Relaxed structures from a DFT study of interstitial S inside the layer in free-standing monolayer MoSSe (Janus 2H)

They can include metastable forms and reference structures, such as a clean host or a free molecule. Learned potentials proposed many of the starting structures, and made any amorphous part.

A slab (Mo36S37Se36, charge +1, net moment 1 μB), relaxed in HSE06:
109
Lattice="19.289 0 0 -9.6445 16.7047 0 0 0 19" pbc="T T F"
Se 3.206 1.86 7.85
Se 6.424 1.856 7.78
Se 9.645 1.861 7.752
Se 12.865 1.856 7.78
Se 16.083 1.86 7.85
Se -1.61 4.646 7.8
Se 1.61 4.646 7.8
Se 4.824 4.644 7.766
Se 8.039 4.643 7.752
Se 11.25 4.643 7.752
Se 14.466 4.644 7.766
Se -3.213 7.428 7.759
Se 0 7.427 7.759
Se 3.214 7.428 7.759
Se 6.43 7.426 7.766
Se 9.645 7.434 7.78
Se 12.859 7.426 7.766
Se -4.821 10.208 7.8
Se -1.607 10.212 7.759
Se 1.608 10.212 7.759
Se 4.821 10.208 7.8
Se 8.033 10.219 7.85
Se 11.257 10.219 7.85
Se -3.211 12.997 7.8
Se 0 12.994 7.759
Se 3.211 12.997 7.8
Se -4.826 15.772 7.849
Se -1.606 15.781 7.766
Se 1.607 15.781 7.766
Se 4.826 15.772 7.85
Se 0 1.891 7.859
Se -6.402 12.98 7.859
Se 6.402 12.98 7.859
Se 9.645 12.988 8.078
Se -8.03 15.784 8.078
Se 8.03 15.784 8.079
Mo 9.645 0.008 9.444
Mo 8.045 2.792 9.441
Mo 11.245 2.792 9.441
Mo 6.434 5.569 9.444
Mo 9.645 5.563 9.441
Mo 12.856 5.569 9.444
Mo -1.603 8.358 9.443
Mo 1.603 8.358 9.443
Mo 0 11.135 9.443
Mo 6.465 0.003 9.477
Mo 12.824 0.003 9.477
Mo -1.605 2.848 9.541
Mo 1.606 2.848 9.541
Mo 4.839 2.818 9.477
Mo 14.45 2.818 9.477
Mo -3.226 5.591 9.456
Mo 0 5.602 9.468
Mo 3.226 5.592 9.456
Mo -4.81 8.336 9.456
Mo 4.811 8.336 9.456
Mo 8.019 8.326 9.477
Mo 11.27 8.325 9.477
Mo -6.376 11.111 9.541
Mo -3.189 11.125 9.468
Mo 3.189 11.125 9.468
Mo 6.376 11.111 9.541
Mo -4.77 13.892 9.541
Mo -1.584 13.923 9.456
Mo 1.585 13.923 9.456
Mo 4.771 13.892 9.541
Mo 3.321 0.064 9.591
Mo 15.969 0.064 9.591
Mo 9.645 11.018 9.591
Mo 0 0.314 9.734
Mo -7.768 13.768 9.734
Mo 7.768 13.768 9.734
S 9.645 14.852 10.23
S 6.462 1.878 10.976
S 9.645 1.866 10.958
S 12.828 1.878 10.976
S 3.272 1.957 11.045
S 16.017 1.957 11.045
S 8.043 4.64 10.958
S 11.246 4.64 10.958
S -1.626 4.73 11.004
S 1.626 4.73 11.004
S 4.84 4.674 10.977
S 14.449 4.674 10.977
S -3.204 7.434 10.971
S 3.204 7.434 10.971
S 6.412 7.397 10.977
S 9.645 7.391 10.976
S 12.877 7.397 10.977
S 0 7.454 10.972
S 7.981 10.113 11.045
S 11.309 10.114 11.045
S -4.756 10.152 11.004
S -1.585 10.199 10.972
S 1.585 10.199 10.972
S 4.757 10.152 11.004
S -3.13 12.969 11.004
S 0 12.983 10.971
S 3.131 12.969 11.004
S -4.709 15.78 11.045
S -1.572 15.78 10.977
S 1.572 15.78 10.977
S 4.709 15.78 11.045
S 0 2.125 11.192
S 9.645 12.676 11.248
S -6.199 12.863 11.192
S 6.2 12.863 11.192
S -7.76 15.94 11.248
S 7.761 15.94 11.248

A slab (Mo36S37Se36, charge +1, net moment 1 μB), relaxed in HSE06:
109
Lattice="19.289 0 0 -9.6445 16.7047 0 0 0 19" pbc="T T F"
Se 9.645 1.86 7.747
Se 8.039 4.642 7.747
Se 11.251 4.642 7.747
Se 3.205 1.856 7.849
Se 6.423 1.854 7.776
Se 12.866 1.854 7.776
Se 16.084 1.856 7.849
Se -1.61 4.643 7.796
Se 1.61 4.643 7.796
Se 4.823 4.642 7.761
Se 14.466 4.642 7.761
Se -3.214 7.427 7.753
Se 0 7.426 7.753
Se 3.214 7.427 7.753
Se 6.43 7.426 7.761
Se 9.645 7.434 7.776
Se 12.859 7.426 7.761
Se -4.822 10.208 7.796
Se -1.608 10.211 7.753
Se 1.608 10.211 7.753
Se 4.823 10.208 7.796
Se 8.034 10.22 7.849
Se 11.255 10.22 7.849
Se -3.213 12.996 7.796
Se 0 12.994 7.753
Se 3.213 12.996 7.796
Se -4.829 15.771 7.849
Se -1.607 15.779 7.761
Se 1.608 15.779 7.761
Se 4.829 15.771 7.849
Se 0 1.887 7.86
Se -6.405 12.98 7.86
Se 6.405 12.98 7.86
Se 9.645 12.99 8.084
Se -8.033 15.781 8.084
Se 8.033 15.781 8.084
Mo 9.645 0.006 9.439
Mo 8.045 2.79 9.436
Mo 11.245 2.79 9.436
Mo 6.434 5.568 9.439
Mo 9.645 5.562 9.436
Mo 12.856 5.568 9.439
Mo -1.603 8.357 9.437
Mo 1.603 8.357 9.437
Mo 0 11.134 9.437
Mo 6.465 0.001 9.474
Mo 12.824 0.001 9.474
Mo -1.605 2.847 9.54
Mo 1.606 2.847 9.54
Mo 4.839 2.817 9.474
Mo 14.45 2.817 9.474
Mo -3.225 5.59 9.451
Mo 0 5.6 9.463
Mo 3.226 5.59 9.451
Mo -4.81 8.335 9.451
Mo 4.81 8.335 9.451
Mo 8.019 8.325 9.474
Mo 11.271 8.325 9.474
Mo -6.376 11.11 9.54
Mo -3.189 11.124 9.463
Mo 3.189 11.124 9.463
Mo 6.376 11.11 9.54
Mo -4.77 13.891 9.54
Mo -1.584 13.922 9.451
Mo 1.585 13.922 9.452
Mo 4.771 13.891 9.54
Mo 3.32 0.063 9.592
Mo 15.969 0.063 9.593
Mo 9.645 11.017 9.593
Mo 0 0.313 9.737
Mo -7.768 13.767 9.737
Mo 7.769 13.767 9.737
S 9.645 14.851 10.236
S 6.462 1.877 10.972
S 9.645 1.865 10.952
S 12.827 1.877 10.972
S 3.273 1.958 11.044
S 16.017 1.958 11.044
S 8.043 4.639 10.952
S 11.246 4.639 10.952
S -1.626 4.731 11
S 1.626 4.731 11
S 4.84 4.674 10.973
S 14.449 4.674 10.973
S -3.203 7.433 10.966
S 3.204 7.433 10.966
S 6.411 7.395 10.973
S 9.645 7.389 10.972
S 12.878 7.395 10.973
S 0 7.453 10.966
S 7.98 10.111 11.044
S 11.309 10.111 11.044
S -4.755 10.15 11
S -1.584 10.197 10.966
S 1.585 10.197 10.966
S 4.755 10.15 11
S -3.129 12.967 11
S 0 12.981 10.966
S 3.129 12.967 11
S -4.707 15.779 11.044
S -1.571 15.778 10.973
S 1.571 15.778 10.973
S 4.707 15.779 11.044
S 0 2.127 11.192
S -6.197 12.86 11.192
S 6.197 12.86 11.192
S 9.645 12.674 11.253
S -7.759 15.939 11.253
S 7.76 15.939 11.253

A slab (Mo36S37Se36), relaxed in HSE06:
109
Lattice="19.289 0 0 -9.6445 16.7047 0 0 0 19" pbc="T T F"
Se 6.411 1.842 7.741
Se 9.643 1.847 7.699
Se 12.875 1.842 7.741
Se 4.807 4.64 7.733
Se 8.031 4.639 7.699
Se 11.255 4.639 7.699
Se 14.48 4.64 7.733
Se -3.209 7.425 7.746
Se 3.206 7.425 7.746
Se 6.418 7.431 7.733
Se 9.643 7.441 7.741
Se 12.868 7.431 7.733
Se -0.001 12.981 7.746
Se -1.613 15.759 7.733
Se 1.61 15.759 7.733
Se -1.598 4.61 7.811
Se 1.595 4.61 7.811
Se -0.002 7.412 7.757
Se -4.842 10.227 7.812
Se -1.616 10.209 7.757
Se 1.613 10.209 7.757
Se 4.839 10.227 7.811
Se -3.245 12.993 7.812
Se 3.242 12.993 7.811
Se 3.183 1.845 7.852
Se 16.103 1.845 7.852
Se 8.027 10.234 7.852
Se 11.259 10.235 7.852
Se -4.845 15.751 7.852
Se 4.842 15.751 7.852
Se -0.001 1.801 7.951
Se -6.476 13.015 7.952
Se 6.473 13.014 7.951
Se 9.643 13.031 8.219
Se -8.075 15.752 8.219
Se 8.072 15.752 8.219
Mo 4.842 2.821 9.448
Mo 8.044 2.785 9.386
Mo 11.242 2.785 9.386
Mo 14.444 2.821 9.448
Mo -3.226 5.584 9.441
Mo 3.223 5.584 9.441
Mo 6.43 5.563 9.399
Mo 9.643 5.555 9.386
Mo 12.856 5.563 9.4
Mo -4.811 8.33 9.441
Mo 4.808 8.33 9.441
Mo 8.011 8.31 9.447
Mo 11.275 8.31 9.448
Mo -1.604 8.351 9.435
Mo 1.601 8.351 9.435
Mo -0.001 11.127 9.435
Mo -1.587 13.915 9.441
Mo 1.584 13.915 9.441
Mo -3.17 16.699 9.448
Mo -0.001 16.703 9.4
Mo 3.167 16.699 9.448
Mo -0.001 5.592 9.473
Mo -3.193 11.119 9.473
Mo 3.19 11.119 9.473
Mo 3.362 0.082 9.612
Mo 15.925 0.082 9.611
Mo -1.609 2.833 9.575
Mo 1.606 2.833 9.575
Mo 9.643 10.961 9.611
Mo -6.386 11.106 9.576
Mo 6.383 11.106 9.575
Mo -4.778 13.891 9.575
Mo 4.775 13.891 9.575
Mo -0.002 0.275 9.889
Mo -7.798 13.778 9.89
Mo 7.794 13.778 9.889
S 9.643 14.845 10.733
S 6.475 1.88 10.933
S 9.643 1.864 10.903
S 12.811 1.879 10.933
S 8.046 4.631 10.902
S 11.241 4.631 10.902
S 4.851 4.674 10.946
S 14.435 4.674 10.946
S 6.411 7.375 10.946
S 9.643 7.366 10.933
S 12.875 7.376 10.947
S -1.561 15.781 10.947
S 1.558 15.78 10.947
S -1.635 4.734 11.009
S 1.632 4.734 11.009
S -3.208 7.425 10.957
S -0.001 7.45 10.967
S 3.205 7.425 10.957
S -4.752 10.133 11.009
S 4.749 10.133 11.009
S -1.583 10.19 10.967
S 1.581 10.19 10.967
S -3.119 12.963 11.009
S -0.001 12.98 10.957
S 3.116 12.963 11.009
S 3.311 1.978 11.053
S 15.975 1.978 11.053
S 7.975 10.057 11.053
S 11.31 10.057 11.053
S -4.666 15.795 11.053
S 4.663 15.794 11.053
S -0.001 2.145 11.259
S 9.643 12.542 11.301
S -6.178 12.843 11.259
S 6.175 12.842 11.259
S -7.652 15.996 11.301
S 7.649 15.996 11.301

A slab (Mo36S37Se36), relaxed in HSE06:
109
Lattice="19.289 0 0 -9.6445 16.7047 0 0 0 19" pbc="T T F"
Se 6.41 1.847 7.741
Se 12.874 1.847 7.741
Se 9.642 1.852 7.699
Se 4.805 4.645 7.733
Se 8.03 4.644 7.699
Se 11.254 4.644 7.699
Se 14.479 4.646 7.733
Se -3.21 7.43 7.747
Se 3.205 7.43 7.746
Se 6.417 7.436 7.733
Se 9.642 7.446 7.741
Se 12.867 7.436 7.733
Se -0.003 12.986 7.747
Se -1.614 15.764 7.733
Se 1.609 15.764 7.733
Se -1.599 4.615 7.811
Se 1.594 4.615 7.811
Se -0.003 7.418 7.758
Se -4.842 10.232 7.812
Se -1.617 10.214 7.758
Se 1.612 10.214 7.758
Se 4.837 10.233 7.811
Se -3.246 12.998 7.812
Se 3.241 12.998 7.812
Se 3.182 1.85 7.852
Se 16.102 1.85 7.852
Se 8.026 10.24 7.852
Se 11.258 10.24 7.852
Se -4.846 15.756 7.852
Se 4.841 15.756 7.852
Se -0.003 1.806 7.951
Se -6.477 13.02 7.951
Se 6.472 13.02 7.951
Se 9.642 13.037 8.219
Se -8.076 15.757 8.219
Se 8.071 15.757 8.219
Mo 6.473 -0.001 9.447
Mo 9.642 0.003 9.4
Mo 12.811 -0.001 9.447
Mo 4.841 2.826 9.447
Mo 8.043 2.791 9.386
Mo 11.241 2.791 9.386
Mo 14.443 2.826 9.447
Mo -3.227 5.59 9.441
Mo 3.222 5.59 9.441
Mo 6.429 5.569 9.399
Mo 9.642 5.56 9.386
Mo 12.855 5.569 9.399
Mo -4.812 8.336 9.441
Mo 4.807 8.336 9.441
Mo 8.01 8.315 9.447
Mo 11.274 8.315 9.447
Mo -1.605 8.357 9.436
Mo 1.6 8.357 9.436
Mo -0.003 11.133 9.436
Mo -1.588 13.92 9.441
Mo 1.583 13.92 9.441
Mo -0.003 5.597 9.473
Mo -3.194 11.125 9.473
Mo 3.189 11.125 9.473
Mo 3.36 0.087 9.611
Mo 15.924 0.087 9.611
Mo -1.61 2.838 9.575
Mo 1.605 2.838 9.575
Mo 9.642 10.967 9.611
Mo -6.387 11.111 9.575
Mo 6.382 11.111 9.575
Mo -4.779 13.896 9.575
Mo 4.774 13.896 9.575
Mo -0.003 0.28 9.889
Mo -7.799 13.783 9.889
Mo 7.794 13.783 9.889
S 9.642 14.85 10.733
S 6.474 1.885 10.933
S 9.642 1.869 10.902
S 12.81 1.885 10.933
S 8.044 4.636 10.902
S 11.239 4.636 10.902
S 4.85 4.679 10.946
S 14.434 4.679 10.946
S 6.41 7.381 10.946
S 9.642 7.372 10.932
S 12.874 7.381 10.946
S -1.563 15.786 10.947
S 1.557 15.786 10.947
S -1.636 4.739 11.009
S 1.631 4.739 11.009
S -3.21 7.43 10.958
S 3.205 7.43 10.957
S -0.003 7.455 10.968
S -4.754 10.139 11.009
S 4.749 10.139 11.009
S -1.585 10.195 10.968
S 1.58 10.195 10.968
S -3.12 12.968 11.009
S -0.003 12.985 10.958
S 3.115 12.968 11.009
S 3.31 1.983 11.053
S 15.974 1.983 11.053
S 7.975 10.063 11.052
S 11.309 10.063 11.052
S -4.668 15.8 11.053
S 4.662 15.8 11.053
S -0.003 2.149 11.259
S 9.642 12.548 11.301
S -6.18 12.848 11.259
S 6.175 12.848 11.259
S -7.653 16.001 11.301
S 7.648 16.001 11.301

A slab (Mo36S37Se36, charge -1, net moment 1 μB), relaxed in HSE06:
109
Lattice="19.289 0 0 -9.6445 16.7047 0 0 0 19" pbc="T T F"
Se -7.66 15.559 7.531
Se -3.233 7.445 7.631
Se 0.01 7.441 7.631
Se -4.816 10.197 7.641
Se -1.591 10.201 7.605
Se 1.625 10.198 7.61
Se -3.162 12.962 7.62
Se 0.015 12.983 7.605
Se 3.205 12.975 7.631
Se -1.594 15.777 7.641
Se 1.581 15.782 7.631
Se 6.388 1.856 7.708
Se 9.625 1.875 7.664
Se 12.858 1.875 7.685
Se 1.594 4.639 7.713
Se 4.797 4.583 7.719
Se 8.018 4.642 7.68
Se 14.45 4.632 7.685
Se -1.634 4.726 7.657
Se 11.234 4.651 7.672
Se 3.231 7.407 7.654
Se 6.44 7.418 7.675
Se 9.634 7.44 7.68
Se 12.833 7.432 7.665
Se 4.846 10.203 7.654
Se 11.232 10.244 7.708
Se 8.074 10.258 7.719
Se -6.368 12.942 7.745
Se 6.424 13.005 7.714
Se -4.747 15.748 7.745
Se 4.735 15.758 7.657
Se 16.085 1.851 7.814
Se 3.112 1.771 7.857
Se -0.055 1.903 7.88
Se 9.665 13.124 7.856
Se 7.967 15.797 7.88
Mo -3.241 5.641 9.35
Mo -4.818 8.36 9.327
Mo -1.602 8.376 9.305
Mo 1.614 8.371 9.313
Mo 4.824 8.351 9.339
Mo -3.171 11.116 9.311
Mo 0.016 11.128 9.289
Mo 3.202 11.122 9.313
Mo -1.567 13.893 9.311
Mo 1.59 13.904 9.305
Mo -0.004 16.697 9.327
Mo 3.139 16.691 9.349
Mo 4.81 2.749 9.433
Mo 8.023 2.787 9.365
Mo 11.23 2.792 9.352
Mo 14.432 2.804 9.397
Mo 3.208 5.588 9.373
Mo 6.418 5.565 9.367
Mo 9.629 5.577 9.357
Mo 12.842 5.583 9.352
Mo -0.023 5.655 9.363
Mo 8.034 8.363 9.367
Mo 11.242 8.363 9.365
Mo -6.379 11.066 9.382
Mo 6.409 11.132 9.373
Mo 9.669 11.164 9.433
Mo -4.681 13.839 9.371
Mo 4.736 13.897 9.363
Mo -3.128 16.695 9.382
Mo 1.558 2.909 9.501
Mo -1.627 3.051 9.463
Mo -7.823 13.922 9.526
Mo 7.906 13.901 9.5
Mo -6.323 16.518 9.526
Mo 6.19 16.589 9.463
Mo 18.457 0.482 9.82
S -8.619 16.113 9.915
S -3.215 7.486 10.847
S 0.002 7.506 10.85
S -1.572 10.208 10.824
S 1.602 10.212 10.827
S 0.019 12.962 10.824
S 3.146 12.951 10.849
S 1.555 15.746 10.847
S 3.174 1.819 10.947
S 6.455 1.847 10.912
S 9.636 1.846 10.859
S 12.814 1.853 10.876
S 16.055 1.868 10.891
S 4.813 4.645 10.896
S 8.03 4.645 10.877
S 11.236 4.649 10.866
S 14.446 4.681 10.876
S 1.595 4.791 10.93
S -1.654 4.871 10.944
S 6.42 7.43 10.871
S 9.636 7.427 10.877
S 12.863 7.437 10.859
S 3.211 7.459 10.856
S -4.751 10.17 10.862
S 4.79 10.194 10.856
S 8.029 10.213 10.897
S 11.273 10.191 10.912
S -6.227 12.844 10.92
S -3.094 12.923 10.869
S 6.294 12.928 10.929
S 9.655 13.046 10.947
S -4.592 15.674 10.921
S -1.538 15.734 10.862
S 4.599 15.702 10.944
S -0.08 2.269 11.154
S 7.64 15.638 11.152
S -7.356 15.383 11.469

A slab (Mo36S37Se36, charge -1, net moment 1 μB), relaxed in HSE06:
109
Lattice="19.289 0 0 -9.6445 16.7047 0 0 0 19" pbc="T T F"
Se 6.415 1.841 7.745
Se 9.656 1.844 7.705
Se 12.894 1.84 7.747
Se 4.808 4.636 7.731
Se 8.037 4.634 7.698
Se 11.262 4.639 7.695
Se 14.479 4.673 7.719
Se -0.001 7.428 7.746
Se 3.205 7.423 7.739
Se 6.421 7.426 7.73
Se 9.648 7.44 7.736
Se -3.209 7.452 7.733
Se 12.869 7.45 7.722
Se -1.605 15.765 7.741
Se 1.633 15.763 7.743
Se 16.109 1.918 7.801
Se -1.592 4.641 7.798
Se 1.593 4.612 7.805
Se -4.844 10.249 7.808
Se -1.618 10.228 7.752
Se 1.61 10.214 7.751
Se 4.838 10.22 7.81
Se 8.032 10.226 7.846
Se 11.26 10.244 7.849
Se -3.248 13.008 7.815
Se 0.002 12.992 7.752
Se 3.238 12.986 7.803
Se 3.179 1.843 7.854
Se 4.878 15.736 7.883
Se -4.849 15.758 7.859
Se -0.009 1.802 7.954
Se -6.488 13.033 7.962
Se 6.461 12.992 7.951
Se 9.638 13.032 8.213
Se 8.038 15.749 8.242
Se -8.094 15.758 8.23
Mo 4.842 2.821 9.448
Mo 8.051 2.784 9.388
Mo 11.256 2.789 9.386
Mo 14.46 2.867 9.438
Mo -3.223 5.616 9.427
Mo 3.221 5.584 9.435
Mo 6.433 5.56 9.396
Mo 9.65 5.554 9.381
Mo 12.858 5.587 9.39
Mo 4.806 8.321 9.434
Mo 8.017 8.305 9.443
Mo 11.28 8.318 9.44
Mo -4.811 8.35 9.432
Mo -1.604 8.369 9.426
Mo 1.599 8.356 9.428
Mo -0.003 11.133 9.433
Mo -1.587 13.922 9.446
Mo 1.593 13.914 9.447
Mo 0.01 16.702 9.406
Mo 0.001 5.612 9.463
Mo -3.194 11.133 9.471
Mo 3.18 11.116 9.47
Mo -3.168 16.702 9.453
Mo 3.186 16.697 9.457
Mo 3.354 0.085 9.617
Mo 15.925 0.237 9.607
Mo 1.602 2.841 9.571
Mo -1.612 2.873 9.564
Mo 9.647 10.96 9.608
Mo -6.387 11.118 9.575
Mo 6.394 11.077 9.576
Mo 4.776 13.817 9.581
Mo -4.781 13.9 9.581
Mo -0.019 0.279 9.893
Mo 7.804 13.719 9.891
Mo -7.812 13.787 9.903
S 9.605 14.845 10.749
S 6.478 1.883 10.935
S 9.657 1.867 10.903
S 12.838 1.89 10.926
S 8.052 4.632 10.899
S 11.252 4.638 10.896
S 4.85 4.675 10.942
S 14.438 4.713 10.937
S -3.208 7.448 10.948
S 3.202 7.424 10.95
S 6.413 7.372 10.939
S 9.651 7.366 10.926
S 12.879 7.393 10.939
S 1.628 4.742 11.002
S -1.632 4.768 10.998
S -0.003 7.464 10.959
S -4.753 10.146 11.006
S 4.744 10.119 11.001
S 11.313 10.06 11.049
S -1.585 10.201 10.964
S 1.575 10.189 10.964
S 3.109 12.943 11.021
S -3.121 12.971 11.012
S 0 12.983 10.958
S -1.555 15.785 10.952
S 1.579 15.782 10.954
S 4.718 15.773 11.026
S 3.304 1.983 11.052
S 15.982 2.076 11.085
S 7.986 10.046 11.052
S -4.67 15.802 11.058
S -0.012 2.159 11.25
S 9.66 12.539 11.305
S 6.182 12.8 11.266
S -6.184 12.852 11.264
S -7.666 15.995 11.304
S 7.641 16.046 11.281

A slab (Mo36S37Se36, charge -2, net moment 2 μB), relaxed in HSE06:
109
Lattice="19.289 0 0 -9.6445 16.7047 0 0 0 19" pbc="T T F"
Se 6.389 1.838 7.749
Se 12.862 1.85 7.731
Se 9.627 1.854 7.693
Se 4.796 4.63 7.748
Se 8.015 4.648 7.71
Se 11.241 4.65 7.693
Se 14.479 4.639 7.718
Se -3.199 7.421 7.726
Se 0.007 7.409 7.746
Se 6.422 7.445 7.748
Se 12.88 7.422 7.717
Se 9.636 7.461 7.75
Se -1.601 10.2 7.736
Se 1.62 10.203 7.746
Se 0.007 12.973 7.726
Se -1.599 15.753 7.717
Se 1.611 15.76 7.718
Se 16.09 1.848 7.842
Se -1.598 4.608 7.807
Se 1.591 4.614 7.805
Se 3.214 7.42 7.756
Se -4.821 10.224 7.792
Se 4.833 10.229 7.805
Se 11.313 10.214 7.802
Se -3.232 12.977 7.792
Se 3.244 12.994 7.807
Se -4.8 15.714 7.802
Se 4.834 15.76 7.842
Se 3.145 1.823 7.886
Se 8.027 10.278 7.887
Se -0.017 1.809 7.96
Se -6.486 13.02 7.956
Se 6.458 13.024 7.96
Se 9.627 13.02 8.249
Se -8.074 15.771 8.248
Se 8.062 15.757 8.205
Mo 12.803 0 9.435
Mo 8.031 2.784 9.386
Mo 11.23 2.792 9.376
Mo 14.434 2.826 9.435
Mo -3.227 5.589 9.426
Mo 6.417 5.57 9.411
Mo 9.638 5.566 9.386
Mo 12.861 5.56 9.386
Mo -4.794 8.325 9.421
Mo -1.596 8.349 9.419
Mo 11.31 8.309 9.438
Mo 1.599 8.353 9.43
Mo 0.005 11.122 9.419
Mo -1.574 13.903 9.421
Mo 1.58 13.914 9.425
Mo -3.152 16.669 9.437
Mo 0.004 16.701 9.385
Mo 4.824 2.814 9.46
Mo 0.001 5.601 9.468
Mo 3.211 5.581 9.45
Mo 4.806 8.342 9.45
Mo 8.008 8.329 9.46
Mo -3.171 11.107 9.453
Mo 3.183 11.113 9.468
Mo 3.482 0.007 9.611
Mo 15.91 0.09 9.603
Mo 17.648 2.836 9.575
Mo 1.537 2.871 9.585
Mo 9.768 10.895 9.611
Mo -6.358 11.092 9.56
Mo 6.316 11.147 9.585
Mo -4.752 13.874 9.56
Mo 4.757 13.917 9.575
Mo -0.066 0.285 9.903
Mo -7.803 13.781 9.895
Mo 7.753 13.828 9.904
S 9.629 14.853 10.762
S 6.464 1.859 10.926
S 9.636 1.862 10.892
S 12.799 1.886 10.919
S 8.039 4.634 10.901
S 11.239 4.638 10.892
S 14.436 4.676 10.932
S -3.2 7.425 10.941
S 9.655 7.386 10.926
S 12.9 7.366 10.932
S 0.003 12.973 10.941
S -1.541 15.764 10.931
S 1.557 15.779 10.932
S 3.259 1.944 11.03
S 15.952 1.982 11.048
S -1.645 4.745 10.997
S 4.838 4.666 10.957
S 1.613 4.751 11.024
S 3.2 7.429 10.958
S 6.411 7.391 10.957
S -0.004 7.456 10.961
S -4.726 10.127 10.991
S 4.725 10.141 11.024
S 7.979 10.119 11.03
S -1.571 10.183 10.951
S 1.575 10.189 10.961
S -3.1 12.943 10.991
S 3.101 12.966 10.997
S 4.648 15.813 11.048
S 11.392 10.025 11.084
S -4.598 15.741 11.083
S -6.168 12.837 11.243
S -0.046 2.155 11.27
S 9.668 12.529 11.28
S 6.143 12.876 11.27
S -7.627 15.98 11.28
S 7.63 16.008 11.307

A slab (Mo36S37Se36, charge +2), relaxed in rev-vdW-DF2:
109
Lattice="19.416 0 0 -9.708 16.8147 0 0 0 19" pbc="T T F"
Se 6.478 1.87 7.83
Se 9.708 1.872 7.816
Se 12.938 1.87 7.83
Se 0 1.974 7.8
Se -1.631 4.698 7.823
Se 1.631 4.698 7.823
Se 4.865 4.671 7.817
Se 8.095 4.666 7.815
Se 11.321 4.666 7.815
Se 14.551 4.671 7.817
Se -3.237 7.47 7.803
Se 0 7.478 7.8
Se 3.237 7.47 7.803
Se 6.476 7.46 7.817
Se 9.708 7.464 7.83
Se 12.94 7.46 7.817
Se -4.835 10.248 7.822
Se 4.835 10.247 7.822
Se -1.612 10.27 7.8
Se 1.612 10.27 7.8
Se -6.378 13.022 7.799
Se 6.378 13.022 7.798
Se -3.204 13.073 7.822
Se 0 13.077 7.803
Se 3.203 13.072 7.822
Se -1.611 15.887 7.817
Se 1.611 15.887 7.817
Se 3.247 1.883 7.857
Se 16.169 1.883 7.857
Se 8.081 10.256 7.857
Se 11.335 10.256 7.857
Se 9.708 13.003 7.945
Se -8.027 15.915 7.945
Se -4.834 15.88 7.857
Se 4.834 15.88 7.857
Se 8.028 15.915 7.944
Mo 6.498 0 9.544
Mo 9.708 0.006 9.528
Mo 12.918 0 9.544
Mo 4.869 2.822 9.544
Mo 8.097 2.805 9.53
Mo 11.319 2.805 9.53
Mo 14.547 2.822 9.544
Mo 0 5.63 9.524
Mo 3.25 5.62 9.525
Mo 6.479 5.599 9.528
Mo 9.708 5.594 9.53
Mo 12.937 5.599 9.528
Mo 16.166 5.62 9.525
Mo -1.616 8.407 9.512
Mo 1.616 8.407 9.512
Mo 4.846 8.385 9.525
Mo 8.079 8.382 9.544
Mo 11.337 8.382 9.544
Mo 14.57 8.385 9.525
Mo -3.212 11.194 9.524
Mo 0 11.205 9.512
Mo 3.212 11.194 9.523
Mo -1.596 14.013 9.525
Mo 1.596 14.013 9.525
Mo 3.316 0.044 9.598
Mo 16.101 0.043 9.598
Mo 0 0.333 9.637
Mo -1.616 2.859 9.56
Mo 1.616 2.859 9.56
Mo 9.708 11.117 9.598
Mo -6.42 11.181 9.559
Mo 6.42 11.181 9.559
Mo -7.8 13.842 9.636
Mo 7.799 13.842 9.635
Mo -4.805 13.979 9.559
Mo 4.804 13.979 9.559
S 9.708 14.944 9.77
S 3.262 1.93 11.098
S 6.491 1.877 11.072
S 9.708 1.871 11.067
S 12.925 1.877 11.072
S 16.154 1.929 11.097
S -1.632 4.734 11.072
S 1.632 4.734 11.072
S 4.865 4.689 11.07
S 8.094 4.666 11.067
S 11.322 4.666 11.067
S 14.551 4.689 11.07
S 9.708 7.449 11.072
S -3.227 7.476 11.06
S 0 7.49 11.056
S 3.227 7.476 11.06
S 6.46 7.452 11.07
S 12.955 7.452 11.07
S -4.805 10.229 11.071
S 4.805 10.229 11.071
S 8.048 10.22 11.097
S 11.367 10.22 11.097
S -1.602 10.264 11.056
S 1.602 10.264 11.055
S -3.173 13.056 11.071
S 0 13.066 11.06
S 3.173 13.055 11.071
S -4.786 15.869 11.098
S -1.595 15.878 11.07
S 1.595 15.878 11.07
S 4.786 15.869 11.097
S 0 2.081 11.202
S 9.707 12.909 11.192
S -6.286 12.969 11.201
S 6.286 12.968 11.201
S -7.944 15.963 11.193
S 7.944 15.962 11.192
